Relaxed structures: amorphous Sr40Ta38Hf22 oxide

A learned potential made each cell by melting and quenching, and DFT then relaxed it at 0 K.

A cell of the glass, with its volume free (Hf8O66Sr15Ta14), relaxed in r2SCAN+rVV10:
103
Lattice="11.6331 0 0 0 11.6331 0 0 0 11.6331" pbc="T T T"
O 6.978 8.263 0.148
O 0.082 2.784 0.197
O 10.83 8.089 0.175
Ta 5.954 9.775 0.25
Sr 11.602 5.368 0.832
Ta 10.406 1.63 0.992
Ta 3.262 7.393 0.965
Sr 1.997 10.62 0.996
O 4.266 9.16 1.071
O 3.741 0.706 1.281
Sr 6.69 6.09 1.465
O 9.219 5.565 1.647
Sr 9.183 9.541 1.613
O 1.776 6.684 1.822
O 6.174 10.806 1.876
O 0.468 1.261 2.098
O 9.285 2.686 2.245
O 9.821 0.212 2.268
O 4.418 7.005 2.508
Ta 4.979 0.593 2.652
O 0.367 9.982 2.82
O 7.653 8.013 2.96
O 6.643 1.712 3.139
O 7.194 4.364 3.102
O 11.292 4.42 3.092
Ta 9.439 4.498 3.148
O 4.343 4.528 3.441
Ta 0.039 0.06 3.521
Sr 1.927 3.078 3.534
Sr 5.384 8.965 3.581
Sr 0.544 7.667 3.692
Hf 8.642 1.383 3.82
O 4.28 11.007 3.814
O 4.292 1.997 3.875
Ta 5.785 3.426 3.914
O 8.044 11.041 4.046
O 1.521 0.682 4.392
O 1.905 5.401 4.372
O 9.104 6.003 4.406
Hf 3.765 6.287 4.371
O 2.957 8.191 4.54
O 9.977 8.689 4.587
O 9.179 3.197 4.743
Ta 8.406 7.78 4.665
O 10.387 0.668 4.765
O 5.6 6.797 5.107
O 7.018 9.108 5.444
O 6.116 3.73 5.674
O 7.875 1.266 5.839
Sr 3.299 0.229 5.851
Ta 7.687 10.963 5.897
O 1.289 3.173 6.1
Hf 1.199 5.355 6.232
O 0.709 7.364 6.151
Sr 8.29 4.833 6.373
O 3.136 6.318 6.518
Hf 2.479 8.329 6.541
Sr 10.562 2.157 6.603
O 8.165 7.233 6.61
O 1.538 10.141 6.654
O 5.876 11.315 6.695
O 10.936 5.035 6.895
Hf 6.098 7.616 6.884
O 9.09 10.63 6.99
O 4.485 8.954 7.094
Sr 10.556 8.74 7.166
Sr 6.135 2.096 7.374
O 3.682 2.301 7.491
Ta 1.953 2.765 7.912
O 1.089 0.965 8.065
O 1.663 4.727 8.165
O 5.887 6.328 8.29
Ta 5.362 10.349 8.341
O 6.744 9.056 8.379
O 3.593 11.144 8.354
O 2.155 8.444 8.622
O 8.925 4.861 8.65
Hf 1.66 10.506 8.662
O 11.356 2.968 8.84
Hf 11.144 5.147 8.94
Sr 3.463 6.216 9.119
O 10.545 7.175 9.066
O 6.187 0.39 9.168
O 7.706 2.483 9.188
O 11.573 9.666 9.357
Sr 7.932 7.143 9.58
O 2.232 2.68 9.868
Hf 0.498 1.625 10.186
O 0.89 6.147 10.233
Ta 8.54 3.939 10.265
Ta 0.299 8.018 10.34
O 4.988 10.103 10.3
Sr 3.954 1.103 10.416
O 1.755 11.628 10.453
Ta 7.351 1.051 10.602
O 10.227 4.625 10.727
O 7.306 5.072 10.95
O 10.717 0.454 11.183
O 7.582 10.916 11.3
O 8.814 2.205 11.392
O 4.07 6.256 11.444
O 1.963 8.463 11.411
O 6.03 1.697 11.604

A cell of the glass, with its volume free (Hf8O65Sr14Ta14), relaxed in r2SCAN+rVV10:
101
Lattice="11.4563 0 0 0 11.4563 0 0 0 11.4563" pbc="T T T"
O 10.165 5.785 0.371
O 4.658 4.513 0.485
O 9.474 3.192 0.82
O 1.911 5.273 0.786
Hf 11.439 9.604 0.874
Ta 5.921 6.194 1.03
Hf 8.253 9.082 1.022
Hf 0.432 6.609 1.202
Ta 2.164 0.977 1.301
O 10.013 8.101 1.32
O 9.612 10.617 1.423
O 0.332 0.214 1.722
O 6.515 1.728 1.658
O 7.205 7.493 1.719
O 6.797 10.359 1.685
O 2.54 2.726 1.826
Ta 3.382 4.555 1.937
O 1.134 8.317 2.016
O 6.908 4.837 2.326
O 4.502 6.213 2.35
O 2.831 0.015 2.765
Ta 6.921 0.415 2.814
Sr 8.94 6.19 2.863
O 11.323 5.733 2.983
Ta 10.524 0.053 3.205
O 8.795 0.867 3.214
O 4.626 3.642 3.248
O 2.421 5.343 3.457
O 5.391 0.273 3.932
Ta 6.407 3.886 3.891
O 10.947 9.885 3.941
Sr 1.892 9.09 4.18
O 11.271 1.325 4.274
O 6.964 2.139 4.437
O 8.156 4.713 4.588
Ta 0.886 5.464 4.629
Hf 3.47 0.76 4.659
O 5.255 8.777 4.676
O 7.541 10.536 4.724
Sr 4.293 6.484 4.764
O 8.142 7.611 4.846
Sr 9.35 2.603 5.058
O 2.597 2.349 5.211
O 0.582 7.175 5.225
O 11.169 4.296 5.544
O 5.793 4.754 5.475
Ta 6.842 8.844 5.525
O 2.416 10.914 5.633
Hf 6.547 0.547 5.882
O 2.318 5.281 6.047
Sr 10.236 8.591 5.952
Hf 7.79 5.799 6.337
O 3.024 7.84 6.285
O 4.699 0.885 6.362
Sr 0.84 1.377 6.57
O 10.349 11.272 6.71
O 6.435 7.389 6.781
Sr 3.949 3.398 6.923
O 7.668 1.663 7.045
O 8.844 3.92 6.992
O 9.481 6.488 7.097
O 6.578 10.267 7.056
Sr 4.022 9.808 7.252
Hf 10.653 4.683 7.566
Ta 2.285 6.607 7.56
O 6.968 5.046 8.07
O 0.073 8.995 8.125
O 8.863 9.257 8.074
O 0.199 3.148 8.174
Ta 7.445 3.169 8.271
O 0.597 6.058 8.28
O 3.422 5.399 8.427
Ta 10.254 10.609 8.418
O 5.678 2.812 8.581
O 2.794 2.153 8.808
O 0.606 0.112 8.875
O 2.7 7.961 8.921
Sr 5.462 6.616 9.1
O 5.662 9.013 9.115
Ta 7.181 10.095 9.094
O 8.836 0.084 9.257
O 3.038 10.589 9.256
O 9.815 4.84 9.457
Sr 9.95 7.424 9.534
Hf 1.362 9.258 9.657
Ta 2.173 0.762 9.802
Sr 1.603 4.138 9.93
O 8.069 2.89 10.033
O 6.306 11.379 10.102
O 10.773 9.978 10.428
O 7.94 8.983 10.562
Sr 5.618 2.241 10.96
O 0.643 7.852 10.957
O 1.085 1.721 11.125
Ta 8.948 4.488 11.108
Sr 9.931 1.123 11.19
O 7.253 5.423 11.169
Sr 4.605 9.847 11.2
O 3.538 0.845 11.401
O 5.099 7.391 11.365
O 1.748 10.43 11.439

A cell of the glass, with its volume free (Hf8O66Sr15Ta14), relaxed in r2SCAN+rVV10:
103
Lattice="11.3991 0 0 0 11.3991 0 0 0 11.3991" pbc="T T T"
Sr 1.744 9.136 0.065
Hf 4.502 0.795 0.228
O 11.255 10.74 0.244
Hf 7.506 11.124 0.175
O 3.449 7.049 0.307
O 0.741 3.463 0.721
Sr 6.926 3.749 1.241
O 4.539 2.624 1.347
O 9.563 4.281 1.274
Ta 7.551 7.747 1.432
O 2.808 0.63 1.468
O 9.447 7.644 1.518
Ta 10.156 9.631 1.477
O 8.106 1.288 1.622
O 5.88 0.04 1.712
O 5.486 8.16 1.678
O 7.912 9.66 1.846
O 0.309 8.696 1.983
Ta 3.772 7.179 2.141
Sr 10.308 2.116 2.543
O 7.334 6.228 2.533
Sr 11.227 6.129 2.622
O 2.986 8.773 2.626
O 10.281 10.897 2.834
Hf 3.538 1.864 2.91
O 4.857 5.84 3.145
O 2.36 6.17 3.062
Ta 7.156 0.831 3.259
Sr 4.939 9.88 3.348
O 1.335 1.596 3.531
O 5.738 1.961 3.676
Sr 1.226 10.359 3.725
O 3.017 3.483 3.99
O 11.197 3.861 4.079
O 3.619 0.281 4.184
O 8.455 1.636 4.341
Ta 6.665 5.932 4.369
O 7.697 4.413 4.511
O 6.972 10.71 4.467
Hf 3.386 5.348 4.64
O 5.831 7.911 4.561
Ta 1.137 2.862 4.927
O 10.671 6.618 4.864
O 9.353 9.31 5.231
Hf 7.36 8.9 5.401
O 5.27 5.162 5.53
O 7.928 6.887 5.499
O 1.711 4.621 5.785
Ta 10.473 7.999 6.036
O 0.723 8.71 6.009
Ta 3.508 0.214 6.106
Sr 9.385 0.216 6.125
O 11.259 2.004 6.085
Sr 6.612 2.823 6.059
Sr 9.749 4.701 6.095
O 1.597 11.126 6.12
O 3.04 6.625 6.271
O 4.245 9.928 6.32
O 2.478 2.158 6.387
O 4.897 1.336 6.811
Sr 5.222 7.209 7.18
O 6.938 9.042 7.24
Ta 1.991 5.514 7.512
Hf 0.955 1.027 7.661
O 10.091 7.139 7.692
O 7.772 1.087 7.761
Sr 2.314 9.226 7.824
O 8.38 3.644 7.887
O 0.197 5.106 8.007
O 3.053 0.334 8.136
O 9.598 9.82 8.13
O 10.378 0.951 8.339
Hf 3.606 2.389 8.29
O 5.483 3.381 8.254
Sr 5.882 10.935 8.367
O 3.181 4.52 8.505
O 6.862 6.03 8.479
O 1.697 7.045 8.659
O 1.564 2.457 8.811
Ta 8.824 2.112 8.981
O 4.365 8.337 9.073
Sr 8.191 7.963 9.177
O 0.802 10.87 9.175
Ta 6.653 4.38 9.285
Ta 11.229 6.666 9.343
Ta 10.313 10.565 9.64
O 11.11 8.47 9.914
O 10.418 2.861 10.06
O 9.709 5.745 10.09
O 8.922 0.543 10.297
O 3.638 2.026 10.266
O 7.774 3.124 10.328
O 6.615 9.67 10.397
O 6.186 0.808 10.543
O 5.613 4.724 10.778
Hf 5.068 8.528 10.843
O 0.684 5.766 10.888
Sr 1.212 1.39 10.997
Sr 3.155 4.448 11.122
O 9.12 9.672 11.067
Ta 10.683 4.307 11.199
O 6.98 7.219 11.178
O 3.995 10.181 11.192

A cell of the glass, with its volume free (Hf8O66Sr15Ta14), relaxed in r2SCAN+rVV10:
103
Lattice="11.5455 0 0 0 11.5455 0 0 0 11.5455" pbc="T T T"
Ta 6.68 1.034 0.086
O 4.691 7.935 0.089
O 8.52 0.744 0.206
O 10.916 5.237 0.173
Sr 8.81 9.898 0.227
Ta 3.128 2.687 0.311
O 4.673 1.485 0.44
O 6.91 2.928 0.361
Sr 1.157 11.196 0.453
O 1.82 4.179 0.572
Ta 5.597 9.137 1.105
O 11.04 2.714 1.229
O 3.364 10.133 1.169
Sr 3.478 6.139 1.253
O 7.248 8.371 1.334
Ta 6.282 4.632 1.529
O 10.968 9.615 1.541
O 4.313 3.753 1.644
O 8.102 5.044 1.607
Ta 0.152 4.515 1.749
O 2.725 1.702 2.006
O 6.539 0.691 2.151
Sr 8.784 2.405 2.242
O 1.061 6.364 2.174
Hf 4.953 1.906 2.629
O 5.686 5.986 2.731
O 5.138 9.337 2.988
Ta 3.211 10.262 2.975
O 6.392 3.27 3.07
O 10.36 4.68 3.129
O 1.528 11.2 3.122
O 1.197 3.683 3.332
Sr 8.167 6.797 3.339
Ta 10.481 9.967 3.334
O 9.767 0.195 3.357
O 8.837 9.199 3.476
O 4.291 0.14 3.696
Hf 1.917 1.772 3.841
O 2.656 8.624 3.768
Hf 1.338 7.048 4.032
Sr 6.923 10.808 4.13
O 11.449 8.478 4.299
O 3.785 2.506 4.358
O 0.027 1.863 4.598
Sr 4.869 4.71 4.638
O 9.23 2.66 4.81
Hf 11.183 3.911 4.881
O 2.892 6.032 4.874
O 6.058 1.6 5.079
O 0.217 5.841 5.199
O 10.944 10.617 5.299
Ta 10.157 0.822 5.437
O 2.405 0.697 5.596
O 8.315 0.5 5.839
Ta 4.285 0.931 5.795
Ta 7.555 2.519 5.816
O 7.007 4.355 5.839
O 8.368 6.822 5.807
Sr 4.037 8.389 5.915
O 1.332 3.679 6.191
O 5.479 6.576 6.303
O 1.643 7.728 6.327
O 4.999 10.767 6.257
Hf 0.17 9.042 6.355
Hf 1.839 5.549 6.592
O 10.17 4.07 6.727
Ta 7.124 6.066 6.947
O 10.726 1.14 7.151
O 4.211 1.885 7.355
O 1.302 10.264 7.474
O 7.594 2.403 7.602
O 10.335 8.581 7.616
Sr 1.589 1.521 7.804
O 3.214 5.296 8.068
O 0.593 5.78 8.315
O 7.134 7.734 8.273
Ta 10.553 4.628 8.405
O 3.877 8.716 8.446
O 6.768 5.141 8.607
O 9.367 6.075 8.559
Ta 8.899 8.243 8.795
Sr 5.724 10.489 8.809
Sr 8.96 0.856 8.919
Ta 2.394 9.768 8.948
Sr 5.613 3.093 8.981
O 0.628 3.48 9.218
O 8.351 9.988 9.196
O 3.205 11.334 9.318
Sr 4.917 6.699 9.497
O 6.525 0.994 9.744
O 9.704 3.423 9.702
Hf 2.09 4.914 9.688
O 10.94 0.672 10.331
O 3.616 3.66 10.251
O 1.308 9.367 10.387
O 9.416 7.844 10.542
Sr 8.322 5.342 10.745
O 2.36 6.523 10.672
Hf 11.276 2.47 10.79
O 1.704 1.773 10.998
O 5.809 5.404 11.428
Sr 0.226 7.541 11.512
O 6.197 10.527 11.483

A cell of the glass, with its volume free (Hf8O65Sr14Ta14), relaxed in r2SCAN+rVV10:
101
Lattice="11.4836 0 0 0 11.4836 0 0 0 11.4836" pbc="T T T"
Hf 3.472 4.638 0.164
O 8.147 7.619 0.197
O 3.941 9.477 0.173
O 1.921 0.236 0.338
O 6.445 1.786 0.341
Ta 6.526 3.792 0.418
O 2.259 2.883 0.529
O 6.806 10.228 0.554
O 8.58 3.66 0.797
O 11.047 1.578 0.894
Sr 10.675 10.483 0.931
O 8.686 0.697 1.098
Sr 0.831 6.489 1.126
Sr 5.736 7.849 1.124
O 1.169 8.862 1.135
Ta 2.536 10.135 1.183
Hf 8.709 5.971 1.376
O 6.796 5.358 1.496
O 4.847 3.747 1.562
Ta 9.536 2.337 1.873
O 2.909 5.51 1.856
O 10.949 3.842 2.309
O 10.327 6.71 2.551
Sr 1.376 1.857 2.743
O 3.307 10.625 2.783
O 7.84 7.4 2.852
O 0.539 10.993 2.912
O 7.776 2.386 2.979
Sr 7.399 11.249 2.984
O 9.479 9.863 3.063
Hf 4.188 4.792 3.246
O 8.799 4.79 3.229
O 5.08 6.665 3.185
O 10.244 1.563 3.509
O 6.033 9.322 3.769
Ta 10.703 5.028 3.858
O 0.954 5.742 3.92
O 2.759 3.459 3.986
Hf 9.494 7.971 3.986
O 5.574 3.502 4.197
Ta 7.418 3.846 4.233
Ta 6.396 7.521 4.286
Ta 10.809 10.802 4.278
O 7.001 5.645 4.876
O 11.037 9.051 4.962
Sr 3.935 9.927 4.978
O 9.05 0.083 5.101
O 11.204 3.655 5.146
O 10.067 6.352 5.213
Hf 1.786 4.521 5.348
O 3.702 5.434 5.28
O 8.03 8.175 5.397
O 0.181 0.595 5.497
Hf 9.982 1.816 5.675
O 8.343 3.123 5.696
O 5.146 7.648 5.76
O 3.734 0.657 6.271
Sr 4.673 3.288 6.444
O 2.567 8.425 6.411
Ta 3.613 6.936 6.696
Sr 7.872 10.181 6.721
O 1.877 3.279 6.914
O 1.903 5.905 6.918
Sr 8.096 6.084 7.002
Sr 0.077 7.719 7.027
O 6.182 1.512 7.198
O 5.456 10.055 7.17
Sr 1.618 0.916 7.51
O 9.816 1.181 7.576
O 10.311 9.941 7.593
Ta 4.895 0.242 7.703
O 6.315 4.596 7.696
O 9.191 4.446 8.341
O 3.773 4.726 8.348
O 4.381 7.152 8.371
Sr 7.748 2.66 8.523
O 0.269 5.495 8.524
Ta 1.964 4.429 8.611
O 9.689 7.112 8.847
O 3.474 0.065 8.937
Ta 10.127 11.142 8.982
O 7.667 9.672 9.143
O 6.95 7.145 9.232
O 2.074 2.629 9.344
Hf 5.569 5.507 9.293
Sr 5.152 9.109 9.515
O 0.252 0.373 9.596
Ta 10.323 5.043 9.627
O 5.969 0.28 9.67
O 8.73 0.684 9.886
Ta 8.51 8.156 9.897
O 11.037 3.404 10.206
O 9.931 9.647 10.291
O 7.21 4.631 10.358
O 1.969 5.201 10.412
O 4.969 3.643 10.516
Sr 4.064 1.342 10.928
Hf 0.851 1.995 10.891
Ta 7.288 0.233 11.078
O 4.674 6.204 11.064
O 10.137 5.881 11.366

A cell of the glass, with its volume free (Hf8O66Sr15Ta14), relaxed in r2SCAN+rVV10:
103
Lattice="11.5457 0 0 0 11.5457 0 0 0 11.5457" pbc="T T T"
Ta 9.887 3.006 0.042
O 9.805 7.293 0.02
O 5.103 8.429 0.117
O 6.216 5.431 0.473
O 8.177 3.336 0.676
O 8.381 0.362 0.869
O 2.74 5.805 0.953
Sr 2.512 10.441 1.051
O 3.786 1.093 1.166
Ta 4.554 5.077 1.18
Ta 8.21 10.07 1.39
Sr 6.381 1.517 1.456
O 10.83 2.555 1.549
O 1.309 8.254 1.546
O 10.081 9.983 1.484
Sr 1.464 3.602 1.583
Sr 8.388 5.938 1.69
O 7.523 8.216 1.722
O 6.284 10.552 2.083
Hf 5.582 8.585 2.201
O 4.708 6.662 2.402
Hf 2.654 7.288 2.497
O 4.556 3.761 2.56
O 3.69 9.091 2.634
O 0.931 11.461 2.619
Sr 9.953 0.823 2.915
O 1.425 5.649 3.224
O 7.266 4.586 3.337
Sr 11.469 9.139 3.272
O 9.486 7.312 3.524
O 7.708 1.568 3.555
O 8.554 10.184 3.571
O 2.159 2.603 3.66
Hf 1.521 0.724 4.259
O 6.43 8.651 4.258
Hf 3.911 3.126 4.394
Ta 7.79 3.258 4.407
O 1.859 7.791 4.384
O 9.671 3.473 4.519
Ta 8.565 8.498 4.529
Sr 6.132 11.338 4.581
O 11.332 1.374 4.873
O 3.642 5.104 4.919
O 5.827 2.497 4.973
Ta 1.922 5.774 5.049
O 3.533 0.945 5.064
O 1.27 10.408 5.195
O 10.015 9.03 5.631
O 4.275 9.093 5.644
O 1.004 4.361 5.846
Hf 10.93 3.123 6.048
O 7.71 7.513 6.046
Hf 2.366 8.981 6.051
O 7.473 3.736 6.286
Ta 5.96 8.475 6.273
O 3.926 3.088 6.534
O 2.102 6.905 6.627
O 9.58 1.663 6.769
Sr 10.951 10.985 6.844
O 1.392 1.563 6.935
O 6.649 10.057 6.851
Ta 3.271 1.149 7.023
Ta 5.912 2.818 7.019
O 10.1 4.819 7.011
O 5.25 0.997 7.315
Sr 11.019 7.422 7.346
O 3.052 10.858 7.408
Sr 7.567 5.75 7.59
O 5.419 7.379 7.711
O 1.213 9.124 7.745
O 5.593 4.261 8.157
Sr 3.135 5.074 8.168
O 7.268 2.073 8.342
O 11.164 2.903 8.277
Ta 9.168 1.859 8.582
O 3.074 2.087 8.834
O 8.976 0.06 8.91
Hf 10.599 4.801 8.991
O 0.772 5.723 8.985
O 9.382 6.399 9.006
O 0.688 11.433 9.026
O 10.051 8.932 9.082
Sr 6.528 11.263 9.079
Hf 1.043 1.794 9.193
O 3.876 8.998 9.218
Ta 2.213 10.042 9.196
O 8.938 3.576 9.629
O 7.022 7.38 9.74
Ta 5.103 7.694 9.932
O 4.172 6.159 10.089
Ta 8.874 7.96 10.147
O 10.489 1.645 10.307
Sr 6.52 3.732 10.343
O 3.084 11.424 10.307
O 5.55 1.443 10.564
O 1.284 9.277 10.584
Sr 10.512 10.75 10.726
Ta 3.7 1.695 10.981
O 1.712 2.262 11.009
O 8.134 9.602 10.994
O 10.882 4.566 11.186
Sr 0.745 6.922 11.18
O 4.163 3.593 11.432
